Relaxed structures from a DFT study of Fe on W's site in W (Im-3m)

They can include metastable forms and reference structures, such as a clean host or a free molecule. Learned potentials proposed many of the starting structures, and made any amorphous part.

A periodic cell (FeW215, net moment 3 μB), relaxed in r2SCAN:
216
Lattice="-9.507 9.507 9.507 9.507 -9.507 9.507 9.507 9.507 -9.507" pbc="T T T"
W 7.929 7.929 -7.929
W 6.339 6.339 -6.339
W 9.507 6.342 -6.342
W 6.342 9.507 -6.342
W 4.753 4.753 -4.753
W 7.923 4.755 -4.755
W 11.091 4.755 -4.755
W 4.755 7.923 -4.755
W 7.923 7.923 -4.755
W 4.755 11.091 -4.755
W 3.168 3.168 -3.168
W 6.337 3.169 -3.169
W 9.507 3.169 -3.169
W 12.677 3.169 -3.169
W 3.169 6.337 -3.169
W 6.338 6.338 -3.17
W 9.507 6.339 -3.17
W 3.169 9.507 -3.169
W 6.339 9.507 -3.17
W 3.169 12.677 -3.169
W 1.578 1.578 -1.578
W 4.752 1.584 -1.584
W 7.922 1.584 -1.584
W 11.092 1.584 -1.584
W 14.262 1.584 -1.584
W 1.584 4.752 -1.584
W 4.752 4.752 -1.584
W 7.922 4.753 -1.585
W 11.092 4.753 -1.585
W 1.584 7.922 -1.584
W 4.753 7.922 -1.585
W 7.923 7.923 -1.585
W 1.584 11.092 -1.584
W 4.753 11.092 -1.585
W 1.584 14.262 -1.584
Fe 0 0 0
W 3.143 0 0
W 6.331 0 0
W 9.507 0 0
W 12.683 0 0
W 15.871 0 0
W 0 3.143 0
W 3.165 3.165 0
W 6.337 3.168 0
W 9.507 3.169 0
W 12.677 3.168 0
W 0 6.331 0
W 3.168 6.337 0
W 6.338 6.338 0
W 9.507 6.338 0
W 0 9.507 0
W 3.169 9.507 0
W 6.338 9.507 0
W 0 12.683 0
W 3.168 12.677 0
W 0 15.871 0
W 1.578 -1.578 1.578
W 4.752 -1.584 1.584
W 7.922 -1.584 1.584
W 11.092 -1.584 1.584
W 14.262 -1.584 1.584
W -1.578 1.578 1.578
W 1.578 1.578 1.578
W 4.752 1.584 1.584
W 7.922 1.584 1.584
W 11.092 1.584 1.584
W 14.262 1.584 1.584
W -1.584 4.752 1.584
W 1.584 4.752 1.584
W 4.752 4.752 1.584
W 7.922 4.753 1.585
W 11.092 4.753 1.585
W -1.584 7.922 1.584
W 1.584 7.922 1.584
W 4.753 7.922 1.585
W 7.923 7.923 1.585
W -1.584 11.092 1.584
W 1.584 11.092 1.584
W 4.753 11.092 1.585
W -1.584 14.262 1.584
W 1.584 14.262 1.584
W 0 0 3.143
W 3.168 -3.168 3.168
W 6.337 -3.169 3.169
W 9.507 -3.169 3.169
W 12.677 -3.169 3.169
W 3.165 0 3.165
W 6.337 0 3.168
W 9.507 0 3.169
W 12.677 0 3.168
W -3.168 3.168 3.168
W 0 3.165 3.165
W 3.168 3.168 3.168
W 6.337 3.169 3.169
W 9.507 3.169 3.169
W 12.677 3.169 3.169
W -3.169 6.337 3.169
W 0 6.337 3.168
W 3.169 6.337 3.169
W 6.338 6.338 3.17
W 9.507 6.339 3.17
W -3.169 9.507 3.169
W 0 9.507 3.169
W 3.169 9.507 3.169
W 6.339 9.507 3.17
W -3.169 12.677 3.169
W 0 12.677 3.168
W 3.169 12.677 3.169
W 4.753 -4.753 4.753
W 7.923 -4.755 4.755
W 11.091 -4.755 4.755
W 1.584 -1.584 4.752
W 4.752 -1.584 4.752
W 7.922 -1.585 4.753
W 11.092 -1.585 4.753
W -1.584 1.584 4.752
W 1.584 1.584 4.752
W 4.752 1.584 4.752
W 7.922 1.585 4.753
W 11.092 1.585 4.753
W -4.753 4.753 4.753
W -1.584 4.752 4.752
W 1.584 4.752 4.752
W 4.753 4.753 4.753
W 7.923 4.755 4.755
W 11.091 4.755 4.755
W -4.755 7.923 4.755
W -1.585 7.922 4.753
W 1.585 7.922 4.753
W 4.755 7.923 4.755
W 7.923 7.923 4.755
W -4.755 11.091 4.755
W -1.585 11.092 4.753
W 1.585 11.092 4.753
W 4.755 11.091 4.755
W 6.339 -6.339 6.339
W 9.507 -6.342 6.342
W 3.169 -3.169 6.337
W 6.338 -3.17 6.338
W 9.507 -3.17 6.339
W 0 0 6.331
W 3.168 0 6.337
W 6.338 0 6.338
W 9.507 0 6.338
W -3.169 3.169 6.337
W 0 3.168 6.337
W 3.169 3.169 6.337
W 6.338 3.17 6.338
W 9.507 3.17 6.339
W -6.339 6.339 6.339
W -3.17 6.338 6.338
W 0 6.338 6.338
W 3.17 6.338 6.338
W 6.339 6.339 6.339
W 9.507 6.342 6.342
W -6.342 9.507 6.342
W -3.17 9.507 6.339
W 0 9.507 6.338
W 3.17 9.507 6.339
W 6.342 9.507 6.342
W 7.929 -7.929 7.929
W 4.755 -4.755 7.923
W 7.923 -4.755 7.923
W 1.584 -1.584 7.922
W 4.753 -1.585 7.922
W 7.923 -1.585 7.923
W -1.584 1.584 7.922
W 1.584 1.584 7.922
W 4.753 1.585 7.922
W 7.923 1.585 7.923
W -4.755 4.755 7.923
W -1.585 4.753 7.922
W 1.585 4.753 7.922
W 4.755 4.755 7.923
W 7.923 4.755 7.923
W -7.929 7.929 7.929
W -4.755 7.923 7.923
W -1.585 7.923 7.923
W 1.585 7.923 7.923
W 4.755 7.923 7.923
W 7.929 7.929 7.929
W 6.342 -6.342 9.507
W 3.169 -3.169 9.507
W 6.339 -3.17 9.507
W 0 0 9.507
W 3.169 0 9.507
W 6.338 0 9.507
W -3.169 3.169 9.507
W 0 3.169 9.507
W 3.169 3.169 9.507
W 6.339 3.17 9.507
W -6.342 6.342 9.507
W -3.17 6.339 9.507
W 0 6.338 9.507
W 3.17 6.339 9.507
W 6.342 6.342 9.507
W 4.755 -4.755 11.091
W 1.584 -1.584 11.092
W 4.753 -1.585 11.092
W -1.584 1.584 11.092
W 1.584 1.584 11.092
W 4.753 1.585 11.092
W -4.755 4.755 11.091
W -1.585 4.753 11.092
W 1.585 4.753 11.092
W 4.755 4.755 11.091
W 3.169 -3.169 12.677
W 0 0 12.683
W 3.168 0 12.677
W -3.169 3.169 12.677
W 0 3.168 12.677
W 3.169 3.169 12.677
W 1.584 -1.584 14.262
W -1.584 1.584 14.262
W 1.584 1.584 14.262
W 0 0 15.871
